Relaxed crystal structures

YAlC (Cmcm), relaxed in r2SCAN+rVV10:
{"group": "Cmcm", "cell": {"a": 3.401, "b": 11.401, "c": 5.034}, "sites": [["Y", "4c", 0, 0.1719, 0.25], ["Al", "4c", 0, 0.4295, 0.25], ["C", "4c", 0, 0.8281, 0.25]]}

Tm2AlTe (Cmcm), relaxed in r2SCAN+rVV10:
{"group": "Cmcm", "cell": {"a": 4.324, "b": 23.031, "c": 4.125}, "sites": [["Tm", "4c", 0, 0.0624, 0.25], ["Tm", "4c", 0, 0.3331, 0.25], ["Al", "4c", 0, 0.4628, 0.25], ["Te", "4c", 0, 0.1948, 0.25]]}

TmAl (Cmcm), relaxed in r2SCAN+rVV10:
{"group": "Cmcm", "cell": {"a": 3.663, "b": 11.454, "c": 4.384}, "sites": [["Tm", "4c", 0, 0.1562, 0.25], ["Al", "4c", 0, 0.4325, 0.25]]}
